Relaxed structures from a DFT study of the fcc Al(111) / about 10 Å of melt-quenched TaN / fcc Al(111) junction

They can include metastable forms and reference structures, such as a clean host or a free molecule. Learned potentials proposed many of the starting structures, and made any amorphous part.

The stack (Al120N35Ta35), relaxed in r2SCAN under constraints:
190
Lattice="9.7849 0 0 -4.8924 8.4739 0 0 0 45" pbc="T T F"
Al 3.262 0 6.5
Al 8.154 0 6.5
Al 0.815 1.412 6.5
Al 5.708 1.412 6.5
Al -1.631 2.825 6.5
Al 3.262 2.825 6.5
Al 0.815 4.237 6.5
Al 5.708 4.237 6.5
Al -1.631 5.649 6.5
Al 3.262 5.649 6.5
Al -4.077 7.062 6.5
Al 0.815 7.062 6.5
Al 1.631 0 8.806
Al 6.523 0 8.806
Al -0.815 1.412 8.806
Al 4.077 1.412 8.806
Al 1.631 2.825 8.806
Al 6.523 2.825 8.806
Al -0.815 4.237 8.806
Al 4.077 4.237 8.806
Al -3.262 5.649 8.806
Al 1.631 5.649 8.806
Al -0.815 7.062 8.806
Al 4.077 7.062 8.806
Al 4.906 0.002 11.134
Al 2.455 1.412 11.111
Al 7.365 1.42 11.143
Al 0.002 2.841 11.121
Al 4.896 2.829 11.118
Al 2.449 4.248 11.124
Al -2.422 4.251 11.119
Al 0.015 5.656 11.133
Al 4.914 5.656 11.117
Al -2.427 7.063 11.141
Al 2.452 7.079 11.137
Al 4.883 8.461 11.129
Al 0.812 1.419 13.381
Al 5.722 1.433 13.392
Al 3.247 2.822 13.412
Al 5.74 4.231 13.399
Al 3.284 5.662 13.433
Al 3.287 0.007 13.459
Al 8.127 2.856 13.5
Al 0.788 4.215 13.499
Al -1.578 5.644 13.526
Al -4.07 7.066 13.465
Al 0.821 7.088 13.5
Al 8.171 0.003 13.561
Al 4.113 4.219 15.648
Al 1.69 0.035 15.708
Al 4.121 1.535 15.691
Al 8.898 1.516 15.726
Al 1.782 5.524 15.709
Al -3.165 5.708 15.717
Al 1.581 2.785 15.797
Al 1.629 8.457 15.846
Al 6.562 2.985 15.94
Al 4.216 6.939 15.892
Al -0.891 7.215 15.928
Al -0.681 4.423 16.014
N 5.728 1.398 16.847
N 2.416 7.016 16.801
N 8.407 0.999 17.537
Ta 0.692 1.145 17.917
Ta 5.48 4.692 18.015
Ta 0.669 6.236 18.004
Ta -2.788 7.138 18.096
Ta 2.765 3.623 18.167
Ta 4.072 0.951 18.345
Ta 6.824 1.815 18.59
Ta 3.402 7.553 18.556
Ta -1.298 4.275 18.781
N 4.726 2.907 18.869
N 3.727 5.469 18.89
N 2.13 1.903 19.141
N 0.983 4.539 19.082
N -4.405 8.069 19.411
N -2.968 5.361 19.461
N -1.43 7.974 19.601
N -1.118 2.578 19.867
Ta 5.129 6.209 20.412
Ta 1.119 8.149 20.37
Ta 2.325 5.463 20.482
Ta 1.036 3.087 20.629
Ta -1.499 6.256 20.628
Ta 1.979 0.404 20.788
Ta 8.865 0.788 20.817
Ta 4.534 2.628 20.905
N 3.224 7.287 20.977
N 0.529 6.44 21.276
N 6.392 3.11 21.408
N 4.007 4.667 21.554
N 4.98 0.764 21.763
N 2.599 2.056 21.793
Ta -1.437 3.46 21.871
N 0.487 0.022 22.296
N -2.012 5.352 22.475
Ta 6.669 1.408 22.767
N 0.584 3.524 22.758
Ta 5.747 4.586 22.804
Ta 2.636 3.824 23.029
Ta 0.117 5.521 22.973
Ta 3.625 7.527 23.125
Ta -2.932 7.104 23.189
N 4.549 2.882 23.256
Ta 3.696 0.907 23.393
Ta 0.066 1.697 23.467
N 2.286 5.893 23.573
N -0.835 7.366 23.794
N 7.993 2.766 23.915
N 5.095 6.395 24.242
Ta 1.128 7.387 24.645
N 5.698 0.995 24.65
N 2.145 0.122 24.818
Ta 4.817 2.882 25.235
N 0.089 5.484 25.195
N 2.779 3.726 25.258
Ta 7.658 1.311 25.442
Ta 3.383 5.621 25.403
N 3.106 7.725 25.36
N 0.022 1.85 25.538
Ta 6.179 5.212 25.691
Ta -4.607 8.09 25.697
Ta 2.153 1.888 25.84
Ta -0.999 3.847 25.819
Ta -1.521 6.999 25.816
N 6.721 3.182 26.35
Al 0.613 5.799 27.035
Al 5.054 0.407 27.104
N 4.196 2.146 27.082
N 2.438 5.981 27.27
N 6.867 0.699 27.496
Al 3.096 7.715 27.694
Al 5.296 3.668 27.938
Al 5.545 6.442 28.018
Al 7.596 2.342 28.08
Al 0.602 0.73 28.23
Al 0.378 3.404 28.236
Al -1.827 5.185 28.161
Al -1.938 7.862 28.436
Al 2.953 2.177 28.536
Al 2.889 4.862 28.655
Al 6.925 3.525 30.394
Al 4.435 7.69 30.39
Al -0.437 2.059 30.501
Al -0.37 4.948 30.509
Al -2.828 6.344 30.562
Al -0.344 7.787 30.618
Al 2.024 0.679 30.656
Al 6.944 0.681 30.653
Al 4.542 2.107 30.733
Al 4.576 4.925 30.661
Al 2.023 6.359 30.73
Al 1.991 3.492 30.752
Al 3.682 0.683 32.944
Al 8.593 0.678 32.902
Al -1.218 3.522 32.871
Al -1.209 6.332 32.913
Al 3.711 6.353 32.923
Al -3.669 7.744 32.922
Al 1.211 2.084 32.972
Al 6.168 2.133 32.961
Al 3.691 3.522 32.968
Al 1.209 4.919 32.972
Al 6.153 4.923 32.956
Al 1.236 7.758 33.006
Al 0.416 0.684 35.26
Al 5.308 0.684 35.26
Al 2.862 2.096 35.26
Al 7.754 2.096 35.26
Al 0.416 3.508 35.26
Al 5.308 3.508 35.26
Al -2.031 4.921 35.26
Al 2.862 4.921 35.26
Al 0.416 6.333 35.26
Al 5.308 6.333 35.26
Al -2.031 7.745 35.26
Al 2.862 7.745 35.26
Al 2.046 0.684 37.566
Al 6.939 0.684 37.566
Al -0.4 2.096 37.566
Al 4.493 2.096 37.566
Al 2.046 3.508 37.566
Al 6.939 3.508 37.566
Al -0.4 4.921 37.566
Al 4.493 4.921 37.566
Al -2.846 6.333 37.566
Al 2.046 6.333 37.566
Al -0.4 7.745 37.566
Al 4.493 7.745 37.566

The stack (Al120N35Ta35), relaxed in r2SCAN under constraints:
190
Lattice="9.7849 0 0 -4.8924 8.4739 0 0 0 45" pbc="T T F"
Al 3.262 0 6.5
Al 8.154 0 6.5
Al 0.815 1.412 6.5
Al 5.708 1.412 6.5
Al -1.631 2.825 6.5
Al 3.262 2.825 6.5
Al 0.815 4.237 6.5
Al 5.708 4.237 6.5
Al -1.631 5.649 6.5
Al 3.262 5.649 6.5
Al -4.077 7.062 6.5
Al 0.815 7.062 6.5
Al 1.631 0 8.806
Al 6.523 0 8.806
Al -0.815 1.412 8.806
Al 4.077 1.412 8.806
Al 1.631 2.825 8.806
Al 6.523 2.825 8.806
Al -0.815 4.237 8.806
Al 4.077 4.237 8.806
Al -3.262 5.649 8.806
Al 1.631 5.649 8.806
Al -0.815 7.062 8.806
Al 4.077 7.062 8.806
Al 0.013 0.017 11.118
Al 4.909 0.005 11.137
Al 2.467 1.414 11.104
Al 7.327 1.44 11.12
Al 0.005 2.848 11.137
Al 4.891 2.813 11.15
Al -2.435 4.241 11.116
Al 2.453 4.227 11.149
Al 0.035 5.643 11.122
Al 4.897 5.643 11.112
Al -2.418 7.062 11.11
Al 2.458 7.07 11.102
Al 8.134 0.072 13.347
Al 0.823 1.418 13.442
Al 5.719 4.2 13.443
Al -1.56 5.624 13.392
Al 3.24 5.668 13.444
Al -4.042 7.078 13.383
Al 3.229 2.787 13.506
Al 8.133 2.844 13.487
Al 0.849 7.048 13.462
Al -1.607 8.46 13.454
Al 5.661 1.398 13.574
Al 0.838 4.208 13.584
Al 4.092 7.27 15.548
Al -3.108 5.603 15.584
Al -0.774 1.551 15.696
Al 4.009 4.231 15.669
Al -3.295 8.352 15.69
Al -0.715 7.021 15.77
Al 1.676 8.431 15.829
Al 3.871 1.214 15.935
Al 6.457 2.666 15.864
Al -0.815 4.202 15.941
Al 1.727 5.681 15.871
Al 1.594 2.715 16.018
N 5.204 3.628 17.027
N 5.25 7.766 17.136
N 2.944 4.894 17.222
N 6.689 1.199 17.303
Ta 4.96 5.791 17.703
N 1.585 2.678 17.942
Ta 8.402 0.188 18.143
Ta -1.573 5.742 18.127
Ta 3.577 3.016 18.327
Ta 0.301 8.232 18.295
Ta 1.524 0.727 18.403
Ta -0.307 3.134 18.633
Ta 6.474 3.17 18.589
N 0.345 6.183 18.814
Ta 2.409 5.982 18.873
N -1.805 7.833 18.936
N 6.383 5.383 19.039
N 5.013 1.672 19.357
N 2.172 7.949 19.609
N 7.983 2.103 19.678
N -4.753 8.397 19.721
Ta 3.584 0.769 20.546
N 0.394 3.636 20.5
Ta 4.984 4.69 20.52
Ta -3.074 6.972 20.512
Ta 6.486 1.118 20.818
Ta -0.039 5.756 20.759
Ta 3.757 7.383 21.009
Ta 0.618 1.528 21.082
Ta -1.864 3.722 21.226
Ta 2.295 4.166 21.5
N -1.324 7.315 21.617
N 2.506 2.043 21.793
N 6.64 5.306 21.869
N 5.658 2.819 22.009
N 3.832 5.56 22.121
N -4.059 7.917 22.081
N 7.158 0.039 22.538
N 1.048 5.769 22.481
N -0.954 2.465 22.618
Ta 0.193 7.807 23
Ta 4.007 1.978 23.24
Ta 9.232 0.339 23.326
Ta 5.276 4.523 23.284
Ta -2.705 7.018 23.423
Ta 0.125 4.162 23.539
Ta 6.791 1.938 23.689
Ta 2.616 6.082 23.801
N -1.063 5.85 24.14
N 3.437 0.085 24.165
N 6.938 3.625 24.737
N -4.021 8.084 24.705
N 0.937 2.604 24.77
N 4.011 4.928 24.925
N 1.134 7.398 24.857
N 8.334 1.251 25.023
N 3.561 2.25 25.298
Ta 1.932 1.055 25.6
Ta 2.277 3.947 25.652
Ta -2.303 5.225 25.717
Ta 5.017 6.496 25.729
Ta 4.83 0.555 25.796
Ta 5.181 3.367 25.85
Ta 0.327 5.834 25.906
Ta 2.705 8.189 25.859
Ta -0.646 2.849 26.044
N -0.981 4.708 27.333
N -3.251 6.358 27.325
N 6.43 0.361 27.446
N 3.991 7.534 27.38
Al 0.854 1.889 28.137
Al 3.205 0.563 28.207
Al 5.641 1.926 28.22
Al 0.828 4.55 28.218
Al 5.661 4.796 28.233
Al 3.314 3.346 28.256
Al 3.105 6.052 28.272
Al -1.653 6.233 28.349
Al -4.119 7.687 28.346
Al 8.116 0.596 28.425
Al 0.687 7.427 28.369
Al -1.752 3.346 28.523
Al -0.048 0.539 30.633
Al 4.813 0.512 30.625
Al 2.39 1.934 30.593
Al -0.024 3.322 30.633
Al 4.816 3.328 30.636
Al 2.385 4.721 30.615
Al -2.557 4.773 30.649
Al 4.819 6.149 30.597
Al 2.375 7.526 30.638
Al -2.5 7.617 30.629
Al 7.228 1.909 30.683
Al -0.073 6.118 30.662
Al 1.562 0.521 32.964
Al 6.435 0.501 32.973
Al -0.894 1.919 32.961
Al 3.997 1.922 32.956
Al 1.56 3.331 32.974
Al 6.44 3.342 32.975
Al -0.899 4.739 32.957
Al 3.996 4.748 32.962
Al 1.562 6.142 32.962
Al -3.349 6.17 32.961
Al -0.894 7.567 32.956
Al 4.003 7.571 32.953
Al 3.173 0.503 35.286
Al 8.065 0.503 35.286
Al 0.726 1.916 35.286
Al 5.619 1.916 35.286
Al -1.72 3.328 35.286
Al 3.173 3.328 35.286
Al 0.726 4.74 35.286
Al 5.619 4.74 35.286
Al -1.72 6.153 35.286
Al 3.173 6.153 35.286
Al -4.166 7.565 35.286
Al 0.726 7.565 35.286
Al -0.089 0.503 37.592
Al 4.803 0.503 37.592
Al 2.357 1.916 37.592
Al 7.25 1.916 37.592
Al -0.089 3.328 37.592
Al 4.803 3.328 37.592
Al -2.535 4.74 37.592
Al 2.357 4.74 37.592
Al -0.089 6.153 37.592
Al 4.803 6.153 37.592
Al -2.535 7.565 37.592
Al 2.357 7.565 37.592

The stack (Al120N35Ta35), relaxed in r2SCAN under constraints:
190
Lattice="9.7849 0 0 -4.8924 8.4739 0 0 0 45" pbc="T T F"
Al 3.262 0 6.5
Al 8.154 0 6.5
Al 0.815 1.412 6.5
Al 5.708 1.412 6.5
Al -1.631 2.825 6.5
Al 3.262 2.825 6.5
Al 0.815 4.237 6.5
Al 5.708 4.237 6.5
Al -1.631 5.649 6.5
Al 3.262 5.649 6.5
Al -4.077 7.062 6.5
Al 0.815 7.062 6.5
Al 1.631 0 8.806
Al 6.523 0 8.806
Al -0.815 1.412 8.806
Al 4.077 1.412 8.806
Al 1.631 2.825 8.806
Al 6.523 2.825 8.806
Al -0.815 4.237 8.806
Al 4.077 4.237 8.806
Al -3.262 5.649 8.806
Al 1.631 5.649 8.806
Al -0.815 7.062 8.806
Al 4.077 7.062 8.806
Al 0.011 0.003 11.111
Al 2.454 1.401 11.122
Al 7.347 1.438 11.12
Al -0.001 2.82 11.141
Al 4.907 2.83 11.114
Al 2.445 4.223 11.093
Al -2.419 4.259 11.145
Al 4.906 5.656 11.115
Al -2.414 7.065 11.113
Al 2.422 7.072 11.121
Al 4.901 0.006 11.156
Al -0.01 5.676 11.17
Al 3.256 5.633 13.329
Al 8.134 0.029 13.367
Al 3.275 2.773 13.398
Al 0.801 4.261 13.418
Al 5.771 4.266 13.449
Al -3.999 7.066 13.408
Al 3.281 0 13.533
Al 0.829 1.374 13.471
Al 5.71 1.407 13.472
Al 8.129 2.849 13.495
Al -1.623 5.712 13.617
Al 0.829 7.09 13.563
Al 4.145 6.922 15.463
Al 4.084 4.153 15.558
Al -0.83 1.482 15.704
Al 1.699 2.726 15.701
Al 6.473 2.915 15.837
Al 6.551 0.18 15.865
Al 4.126 1.456 15.913
Al -0.879 4.438 15.855
Al 1.645 5.969 15.88
Al -0.965 7.204 16.093
Al -3.567 8.392 16.122
N 2.394 4.344 16.462
N 0.06 2.971 16.633
Al 6.185 5.55 16.703
N -2.375 4.167 17.023
N 0.041 5.736 17.025
Ta 3.653 8.126 17.79
Ta 3.678 5.292 17.952
N 0.89 0.045 18.142
Ta 3.044 0.225 18.201
Ta -1.461 2.636 18.19
Ta 1.042 4.128 18.164
Ta 0.916 7.237 18.436
N 2.804 3.503 18.841
Ta -1.396 5.725 18.81
N 5.08 0.605 19.115
Ta 4.675 2.682 19.11
Ta 5.837 6.687 19.216
N 0.335 2.564 19.325
N 6.865 2.887 19.748
N 4.769 5.005 19.688
N -2.067 7.463 19.825
Ta 0.165 0.719 20.079
Ta 7.06 0.783 20.193
N 1.748 7.249 20.349
Ta 2.082 2.937 20.675
Ta 4.06 0.417 20.942
Ta -0.931 3.206 20.92
N 4.178 2.568 21.002
N -1.547 5.108 20.975
Ta 3.473 6.496 20.997
Ta 0.567 5.721 21.062
Ta 6.139 4.439 21.177
N 2.439 4.808 21.31
N 1.87 0.927 21.401
N 8.621 1.119 21.638
Ta -3.013 7.366 21.754
N 5.87 0.873 22.05
N -0.888 7.245 22.24
N 4.763 4.501 22.707
N 2.978 7.026 22.861
Ta 0.578 1.474 23.01
Ta 4.591 2.32 22.995
N -0.67 3.223 23.044
Ta 7.412 1.998 23.161
Ta -1.354 5.39 23.155
N 0.765 5.503 23.237
N 2.286 2.801 23.356
Ta 2.865 4.83 23.448
Ta 0.802 7.664 23.357
N -4.223 7.908 23.625
Ta 5.769 5.802 23.908
N 4.278 0.585 24.474
Ta 0.521 3.856 24.697
Ta 3.493 7.792 24.679
N -2.251 6.509 24.952
N 3.967 5.676 25.119
N 0.821 1.822 25.157
Ta 2.989 2.062 25.345
N 1.497 7.451 25.386
Ta 5.979 1.129 25.577
Ta -3.495 8.285 25.569
N 6.925 2.875 25.697
Ta 4.969 3.917 25.911
Ta -0.596 7.263 25.914
Ta 8.734 1.795 26.011
Ta -1.956 4.659 26.018
N 0.094 5.246 26.161
Ta 2.193 5.643 26.22
N 4.573 8.218 26.666
N 4.973 0.324 27.356
N 2.341 1.799 27.462
Al 3.105 3.467 27.941
Al 3.136 0.238 28.043
Al 0.461 4.721 28.134
Al 8.169 0.346 28.214
Al 5.536 1.914 28.328
Al 5.49 7.4 28.276
Al 0.748 1.96 28.44
Al 5.688 4.669 28.404
Al -1.846 6.108 28.436
Al -1.719 3.139 28.451
Al 0.818 7.447 28.513
Al 3.134 6.058 28.687
Al -0.123 0.422 30.589
Al 4.674 3.243 30.619
Al -2.567 7.531 30.643
Al 4.72 0.437 30.724
Al 7.175 1.802 30.673
Al -0.13 3.261 30.718
Al -2.592 4.641 30.729
Al -0.129 6.045 30.697
Al 2.297 1.836 30.811
Al 2.286 4.606 30.75
Al 4.799 6.085 30.782
Al 2.313 7.525 30.818
Al -0.959 1.816 33.01
Al 6.376 3.233 33.012
Al 3.949 4.645 33.03
Al -3.38 6.067 33.042
Al -0.964 7.477 33.016
Al 1.486 0.406 33.051
Al 6.38 0.428 33.052
Al 3.961 1.839 33.056
Al 1.49 3.236 33.084
Al -0.949 4.65 33.054
Al 1.488 6.068 33.054
Al 3.959 7.488 33.067
Al 3.113 0.412 35.362
Al 8.006 0.412 35.362
Al 0.667 1.825 35.362
Al 5.56 1.825 35.362
Al -1.779 3.237 35.362
Al 3.113 3.237 35.362
Al 0.667 4.649 35.362
Al 5.56 4.649 35.362
Al -1.779 6.061 35.362
Al 3.113 6.061 35.362
Al -4.225 7.474 35.362
Al 0.667 7.474 35.362
Al -0.148 0.412 37.668
Al 4.744 0.412 37.668
Al 2.298 1.825 37.668
Al 7.19 1.825 37.668
Al -0.148 3.237 37.668
Al 4.744 3.237 37.668
Al -2.594 4.649 37.668
Al 2.298 4.649 37.668
Al -0.148 6.062 37.668
Al 4.744 6.062 37.668
Al -2.594 7.474 37.668
Al 2.298 7.474 37.668

One of the parted halves (Al72N35Ta35), relaxed in r2SCAN with the first 24 atoms held:
142
Lattice="9.7849 0 0 -4.8924 8.4739 0 0 0 45" pbc="T T F"
Al 3.262 0 6.5
Al 8.154 0 6.5
Al 0.815 1.412 6.5
Al 5.708 1.412 6.5
Al -1.631 2.825 6.5
Al 3.262 2.825 6.5
Al 0.815 4.237 6.5
Al 5.708 4.237 6.5
Al -1.631 5.649 6.5
Al 3.262 5.649 6.5
Al -4.077 7.062 6.5
Al 0.815 7.062 6.5
Al 1.631 0 8.806
Al 6.523 0 8.806
Al -0.815 1.412 8.806
Al 4.077 1.412 8.806
Al 1.631 2.825 8.806
Al 6.523 2.825 8.806
Al -0.815 4.237 8.806
Al 4.077 4.237 8.806
Al -3.262 5.649 8.806
Al 1.631 5.649 8.806
Al -0.815 7.062 8.806
Al 4.077 7.062 8.806
Al 4.905 0.001 11.133
Al 2.455 1.411 11.111
Al 7.364 1.419 11.142
Al 0.001 2.839 11.12
Al 4.895 2.827 11.118
Al -2.422 4.25 11.119
Al 2.449 4.246 11.124
Al 0.015 5.654 11.133
Al 4.914 5.655 11.116
Al -2.427 7.062 11.141
Al 2.452 7.077 11.135
Al 4.882 8.46 11.127
Al 0.81 1.416 13.378
Al 5.719 1.431 13.395
Al 3.246 2.818 13.416
Al 5.739 4.228 13.397
Al 3.283 5.658 13.43
Al 3.288 0.006 13.46
Al 8.126 2.853 13.499
Al 0.787 4.212 13.498
Al -1.579 5.64 13.528
Al -4.07 7.064 13.46
Al 0.82 7.083 13.496
Al 8.168 0.001 13.558
Al 4.114 4.216 15.647
Al 1.688 0.027 15.702
Al 4.115 1.533 15.705
Al 8.898 1.512 15.727
Al 1.78 5.52 15.705
Al -3.172 5.705 15.713
Al 1.577 2.785 15.798
Al 1.617 8.446 15.839
Al 6.559 2.975 15.931
Al 4.208 6.94 15.876
Al -0.891 7.209 15.927
Al -0.688 4.421 16.02
N 5.737 1.391 16.848
N 2.416 7.011 16.797
N 8.422 0.997 17.542
Ta 0.705 1.14 17.911
Ta 5.492 4.678 18.013
Ta 0.67 6.225 18.004
Ta -2.782 7.127 18.096
Ta 2.776 3.613 18.169
Ta 4.088 0.942 18.357
Ta 3.413 7.545 18.547
Ta 6.835 1.809 18.587
Ta -1.279 4.256 18.793
N 4.742 2.899 18.878
N 3.738 5.464 18.881
N 2.137 1.894 19.143
N 0.992 4.526 19.084
N -4.407 8.059 19.403
N -2.951 5.342 19.461
N -1.425 7.961 19.601
N -1.094 2.567 19.895
Ta 5.147 6.194 20.405
Ta 1.149 8.142 20.369
Ta 2.336 5.453 20.473
Ta 1.051 3.078 20.647
Ta -1.478 6.24 20.626
Ta 1.979 0.386 20.769
Ta 8.871 0.774 20.837
Ta 4.587 2.602 20.919
N 3.235 7.269 21.004
N 0.546 6.438 21.274
N 6.437 3.093 21.429
N 4.033 4.657 21.542
N 5.039 0.746 21.78
N 2.62 2.034 21.792
Ta -1.397 3.434 21.921
N 0.473 0.009 22.303
N -1.99 5.341 22.463
Ta 6.717 1.385 22.819
N 0.626 3.5 22.797
Ta 5.772 4.574 22.79
Ta 2.672 3.834 23.005
Ta 0.147 5.517 22.972
Ta -2.955 7.096 23.145
Ta 3.621 7.506 23.133
N 4.579 2.861 23.241
Ta 3.702 0.902 23.342
Ta 0.126 1.659 23.541
N 2.298 5.886 23.604
N -0.838 7.385 23.766
N 8.046 2.731 23.966
N 5.06 6.433 24.269
N 1.989 0.166 24.648
N 5.796 1.003 24.709
Ta 1.142 7.388 24.663
Ta 4.876 2.89 25.224
N 2.82 3.677 25.237
N 0.073 5.527 25.216
Ta 3.359 5.574 25.444
Ta 7.733 1.336 25.529
N 3.074 7.713 25.467
N 0.194 2.085 25.581
Ta 6.164 5.267 25.655
Ta -1.563 7.123 25.728
Ta 2.359 1.79 25.837
Ta -1.099 3.992 25.785
Ta -4.607 8.101 25.787
N 6.71 3.24 26.361
Al 4.972 0.443 27.06
N 4.187 2.187 27.075
Al 0.506 5.818 27.085
N 2.316 5.911 27.309
Al 0.219 1.78 27.521
Al 2.968 7.679 27.503
N 6.765 0.685 27.606
Al 5.219 3.685 27.912
Al -2.005 5.591 28.11
Al 5.261 6.416 28.12
Al -2.658 8.31 28.087
Al 7.351 2.417 28.156
Al 2.863 2.307 28.582
Al 2.98 4.982 28.798
Al -0.221 3.908 28.878

One of the parted halves (Al48), relaxed in r2SCAN with the first 24 atoms held:
48
Lattice="9.7849 0 0 -4.8924 8.4739 0 0 0 45" pbc="T T F"
Al 0.416 0.684 35.26
Al 5.308 0.684 35.26
Al 2.862 2.096 35.26
Al 7.754 2.096 35.26
Al 0.416 3.508 35.26
Al 5.308 3.508 35.26
Al -2.031 4.921 35.26
Al 2.862 4.921 35.26
Al 0.416 6.333 35.26
Al 5.308 6.333 35.26
Al -2.031 7.745 35.26
Al 2.862 7.745 35.26
Al 2.046 0.684 37.566
Al 6.939 0.684 37.566
Al -0.4 2.096 37.566
Al 4.493 2.096 37.566
Al 2.046 3.508 37.566
Al 6.939 3.508 37.566
Al -0.4 4.921 37.566
Al 4.493 4.921 37.566
Al -2.846 6.333 37.566
Al 2.046 6.333 37.566
Al -0.4 7.745 37.566
Al 4.493 7.745 37.566
Al 2.049 0.683 30.631
Al 6.941 0.684 30.632
Al -0.398 2.097 30.631
Al 4.495 2.095 30.633
Al 2.049 3.509 30.635
Al 6.94 3.508 30.631
Al -0.399 4.92 30.632
Al 4.494 4.922 30.633
Al -2.844 6.333 30.632
Al 2.049 6.333 30.633
Al -0.398 7.744 30.634
Al 4.494 7.747 30.632
Al 3.683 0.683 32.966
Al 8.576 0.685 32.964
Al 1.237 2.095 32.965
Al 6.13 2.096 32.965
Al -1.208 3.508 32.965
Al 3.684 3.508 32.967
Al 1.237 4.921 32.966
Al 6.13 4.92 32.964
Al -1.209 6.332 32.966
Al 3.684 6.334 32.965
Al -3.656 7.746 32.965
Al 1.238 7.746 32.966

One of the parted halves (Al48), relaxed in r2SCAN with the first 24 atoms held:
48
Lattice="9.7849 0 0 -4.8924 8.4739 0 0 0 45" pbc="T T F"
Al 3.262 0 6.5
Al 8.154 0 6.5
Al 0.815 1.412 6.5
Al 5.708 1.412 6.5
Al -1.631 2.825 6.5
Al 3.262 2.825 6.5
Al 0.815 4.237 6.5
Al 5.708 4.237 6.5
Al -1.631 5.649 6.5
Al 3.262 5.649 6.5
Al -4.077 7.062 6.5
Al 0.815 7.062 6.5
Al 1.631 0 8.806
Al 6.523 0 8.806
Al -0.815 1.412 8.806
Al 4.077 1.412 8.806
Al 1.631 2.825 8.806
Al 6.523 2.825 8.806
Al -0.815 4.237 8.806
Al 4.077 4.237 8.806
Al -3.262 5.649 8.806
Al 1.631 5.649 8.806
Al -0.815 7.062 8.806
Al 4.077 7.062 8.806
Al 0.007 0 11.101
Al 4.899 0 11.102
Al 2.453 1.413 11.101
Al 7.345 1.413 11.101
Al 0.007 2.825 11.101
Al 4.899 2.825 11.101
Al -2.439 4.237 11.101
Al 2.453 4.238 11.102
Al 0.007 5.65 11.101
Al 4.899 5.649 11.1
Al -2.439 7.062 11.101
Al 2.453 7.062 11.101
Al 3.265 0.001 13.435
Al 8.157 0.001 13.436
Al 0.819 1.413 13.434
Al 5.71 1.412 13.435
Al -1.628 2.825 13.433
Al 3.264 2.825 13.434
Al 0.818 4.237 13.435
Al 5.711 4.236 13.434
Al -1.629 5.65 13.435
Al 3.263 5.649 13.435
Al -4.074 7.062 13.434
Al 0.818 7.062 13.435

One of the parted halves (Al72N35Ta35), relaxed in r2SCAN with the first 24 atoms held:
142
Lattice="9.7849 0 0 -4.8924 8.4739 0 0 0 45" pbc="T T F"
Al 3.173 0.503 35.286
Al 8.065 0.503 35.286
Al 0.726 1.916 35.286
Al 5.619 1.916 35.286
Al -1.72 3.328 35.286
Al 3.173 3.328 35.286
Al 0.726 4.74 35.286
Al 5.619 4.74 35.286
Al -1.72 6.153 35.286
Al 3.173 6.153 35.286
Al -4.166 7.565 35.286
Al 0.726 7.565 35.286
Al -0.089 0.503 37.592
Al 4.803 0.503 37.592
Al 2.357 1.916 37.592
Al 7.25 1.916 37.592
Al -0.089 3.328 37.592
Al 4.803 3.328 37.592
Al -2.535 4.74 37.592
Al 2.357 4.74 37.592
Al -0.089 6.153 37.592
Al 4.803 6.153 37.592
Al -2.535 7.565 37.592
Al 2.357 7.565 37.592
Al 6.386 3.182 15.36
Al 4.043 7.57 15.373
Al -2.915 5.832 15.458
Al 1.461 0.003 15.575
Al 3.836 4.027 15.578
Al 6.412 0.4 15.73
Al 8.773 1.75 15.819
Al -0.524 7.07 15.791
Al 1.977 5.959 15.941
Al 3.75 1.233 16.02
Al 1.487 2.797 16.039
Al -0.833 4.322 16.004
N 5.232 3.675 16.916
N 5.163 7.811 17.082
N 3.016 4.888 17.258
N 6.64 1.066 17.475
Ta 4.966 5.81 17.574
N 1.568 2.696 17.955
Ta 8.384 0.138 18.178
Ta -1.604 5.819 18.182
Ta 3.603 3.005 18.255
Ta 1.491 0.739 18.389
Ta 6.489 3.078 18.428
Ta 0.342 8.184 18.369
Ta -0.336 3.145 18.656
Ta 2.404 5.942 18.882
N 0.334 6.131 18.855
N 6.312 5.459 18.986
N -1.82 7.85 18.953
N 4.974 1.696 19.376
N 7.975 2.095 19.706
N 2.179 7.901 19.665
N -4.758 8.379 19.734
Ta 3.568 0.755 20.544
N 0.387 3.628 20.526
Ta 4.99 4.683 20.458
Ta -3.107 6.991 20.522
Ta 6.448 1.135 20.82
Ta -0.067 5.74 20.787
Ta 3.752 7.375 21.032
Ta 0.613 1.525 21.074
Ta -1.889 3.704 21.222
Ta 2.289 4.165 21.516
N -1.34 7.313 21.634
N 2.504 2.058 21.781
N 6.623 5.304 21.841
N 5.661 2.836 21.979
N 3.831 5.547 22.101
N -4.066 7.931 22.101
N 7.153 0.053 22.536
N 1.049 5.773 22.489
N -0.971 2.462 22.622
Ta 0.187 7.813 23
Ta 4.005 1.979 23.233
Ta 9.23 0.348 23.345
Ta 5.267 4.525 23.256
Ta -2.707 7.027 23.431
Ta 0.12 4.161 23.545
Ta 6.787 1.944 23.678
Ta 2.615 6.094 23.806
N -1.068 5.849 24.141
N 3.436 0.087 24.166
N 6.917 3.64 24.716
N -4.022 8.09 24.721
N 0.932 2.605 24.769
N 4.019 4.931 24.907
N 1.13 7.406 24.856
N 8.318 1.266 25.033
N 3.557 2.254 25.292
Ta 1.927 1.065 25.614
Ta 2.28 3.955 25.64
Ta -2.305 5.219 25.715
Ta 5.011 6.495 25.732
Ta 4.824 0.558 25.798
Ta 5.176 3.369 25.84
Ta 0.328 5.838 25.907
Ta 2.702 8.193 25.865
Ta -0.635 2.846 26.062
N -0.983 4.71 27.333
N -3.254 6.353 27.327
N 6.424 0.366 27.449
N 3.988 7.535 27.384
Al 3.202 0.561 28.211
Al 0.849 1.884 28.151
Al 5.639 1.934 28.217
Al 3.308 3.34 28.248
Al 0.823 4.545 28.219
Al 5.656 4.792 28.229
Al 3.094 6.045 28.254
Al -4.122 7.682 28.35
Al 8.111 0.597 28.429
Al -1.657 6.231 28.351
Al 0.683 7.428 28.368
Al -1.753 3.348 28.53
Al -0.051 0.538 30.635
Al 4.809 0.513 30.626
Al 2.387 1.936 30.594
Al -0.027 3.323 30.64
Al 4.812 3.328 30.632
Al 2.383 4.721 30.61
Al 4.814 6.147 30.594
Al 2.371 7.524 30.636
Al -2.503 7.617 30.632
Al 7.224 1.91 30.686
Al -2.561 4.774 30.651
Al -0.076 6.118 30.662
Al 1.561 0.521 32.964
Al 6.434 0.5 32.973
Al -0.896 1.918 32.962
Al 3.996 1.922 32.956
Al 1.559 3.332 32.975
Al 6.437 3.342 32.975
Al -0.901 4.74 32.958
Al 3.994 4.747 32.96
Al 1.561 6.141 32.962
Al -3.352 6.17 32.962
Al -0.895 7.567 32.956
Al 4.001 7.57 32.954
